Relaxed structures from a DFT study of a free-standing (100) film of 6 cation layers cut from monoclinic (P21/c) HfO2; with 2 H2O taken up on each face per 27 Å² cell

They can include metastable forms, forms that only their symmetry keeps from distorting, and reference structures, such as a clean host or a free molecule. Many lattices were held, and may come from another functional. Learned potentials proposed many of the starting structures, and made any amorphous part.

A film (8 H, 12 Hf and 28 O atoms), relaxed in r2SCAN+rVV10:
48
Lattice="5.1829 0 0 0 5.2489 0 0 0 31" pbc="T T F"
H 4.54 2.497 7.01
H 3.934 4.55 7.547
O 3.747 0.256 7.799
O 4.271 3.026 7.766
H 4.685 0.597 8.018
H 2.568 3.22 7.998
O 0.876 1.077 8.512
O 1.845 3.674 8.486
Hf 2.371 0.232 9.491
Hf 0.248 2.786 9.484
O 3.864 1.496 10.331
O 3.97 4.108 10.356
O 1.282 4.248 10.848
O 1.368 1.618 10.928
Hf 4.988 0.27 11.732
Hf 2.837 2.913 11.738
O 4.382 2.055 12.749
O 3.428 4.691 12.756
O 0.833 0.22 13.499
O 1.789 2.858 13.499
Hf 0.233 2.007 14.514
Hf 2.394 4.633 14.52
O 3.86 0.678 15.371
O 3.952 3.302 15.368
O 1.358 0.788 15.903
O 1.27 3.411 15.907
Hf 2.823 2.082 16.757
Hf 4.99 4.707 16.758
O 4.384 1.242 17.773
O 3.428 3.866 17.772
O 1.795 2.027 18.523
O 0.834 4.652 18.524
Hf 0.224 1.191 19.538
Hf 2.406 3.815 19.538
O 3.956 2.481 20.404
O 3.857 5.106 20.405
O 1.269 2.6 20.917
O 1.362 5.225 20.917
Hf 2.793 1.289 21.793
Hf 5.02 3.913 21.793
O 4.455 0.513 22.733
O 3.36 3.137 22.734
H 0.086 0.89 23.182
H 2.546 3.515 23.182
O 1.639 1.145 23.478
O 0.991 3.769 23.477
H 1.56 1.964 23.988
H 1.069 4.587 23.99

A film (8 H, 12 Hf and 28 O atoms), relaxed in r2SCAN+rVV10:
48
Lattice="5.1829 0 0 0 5.2489 0 0 0 30.7" pbc="T T F"
H 4.142 2.146 6.994
H 3.648 4.767 6.998
O 3.57 0.336 7.51
O 4.217 2.962 7.509
H 5.123 0.592 7.805
H 2.662 3.216 7.804
O 0.755 0.969 8.252
O 1.849 3.593 8.252
Hf 2.415 0.193 9.193
Hf 0.188 2.818 9.193
O 3.847 1.506 10.069
O 3.94 4.131 10.069
O 1.351 1.625 10.581
O 1.252 4.25 10.581
Hf 4.985 0.291 11.449
Hf 2.801 2.916 11.449
O 4.374 2.08 12.462
O 3.413 4.704 12.463
O 0.823 0.24 13.214
O 1.78 2.864 13.214
Hf 0.217 2.024 14.229
Hf 2.387 4.649 14.229
O 3.848 0.696 15.083
O 3.939 3.32 15.083
O 1.347 0.804 15.617
O 1.257 3.429 15.618
Hf 2.809 2.099 16.471
Hf 4.979 4.724 16.472
O 4.372 1.259 17.487
O 3.416 3.883 17.487
O 1.782 2.043 18.237
O 0.822 4.667 18.238
Hf 0.211 1.207 19.252
Hf 2.394 3.831 19.252
O 3.944 2.497 20.119
O 3.844 5.121 20.119
O 1.257 2.616 20.632
O 1.349 5.24 20.632
Hf 2.78 1.304 21.508
Hf 5.007 3.928 21.507
O 4.441 0.527 22.449
O 3.347 3.152 22.449
H 0.072 0.905 22.897
H 2.534 3.53 22.898
O 1.625 1.16 23.191
O 0.979 3.784 23.191
H 1.546 1.979 23.702
H 1.054 4.601 23.706

A film (8 H, 12 Hf and 28 O atoms), relaxed in r2SCAN+rVV10:
48
Lattice="5.1829 0 0 0 5.2489 0 0 0 30.8" pbc="T T F"
H 3.606 1.294 6.986
H 4.194 3.924 6.985
H 0.434 0.749 7.249
O 3.321 0.404 7.257
O 4.467 3.03 7.258
H 2.214 3.353 7.27
O 0.721 0.954 8.143
O 1.89 3.577 8.147
Hf 2.449 0.205 9.043
Hf 0.16 2.83 9.042
O 3.853 1.525 9.916
O 3.94 4.15 9.918
O 1.362 1.573 10.414
O 1.245 4.199 10.415
Hf 4.996 0.278 11.29
Hf 2.795 2.903 11.289
O 4.383 2.068 12.302
O 3.407 4.692 12.302
O 0.818 0.21 13.058
O 1.787 2.835 13.055
Hf 0.218 2.001 14.07
Hf 2.389 4.626 14.07
O 3.85 0.672 14.92
O 3.937 3.296 14.925
O 1.35 0.779 15.459
O 1.256 3.403 15.456
Hf 2.812 2.075 16.314
Hf 4.975 4.699 16.307
O 4.37 1.225 17.327
O 3.413 3.862 17.329
O 1.778 2.027 18.078
O 0.823 4.639 18.072
Hf 0.233 1.168 19.09
Hf 2.384 3.811 19.095
O 3.947 2.463 19.9
O 3.862 5.081 19.98
O 1.26 2.584 20.496
O 1.367 5.221 20.471
Hf 2.828 1.294 21.343
Hf 4.95 3.848 21.336
O 4.424 0.405 22.342
O 3.457 3.002 22.316
H 5.147 0.86 22.83
H 2.081 3.484 22.811
O 1.144 3.826 23.028
O 1.663 1.057 23.06
H 1.33 4.78 23.28
H 1.928 1.588 23.815
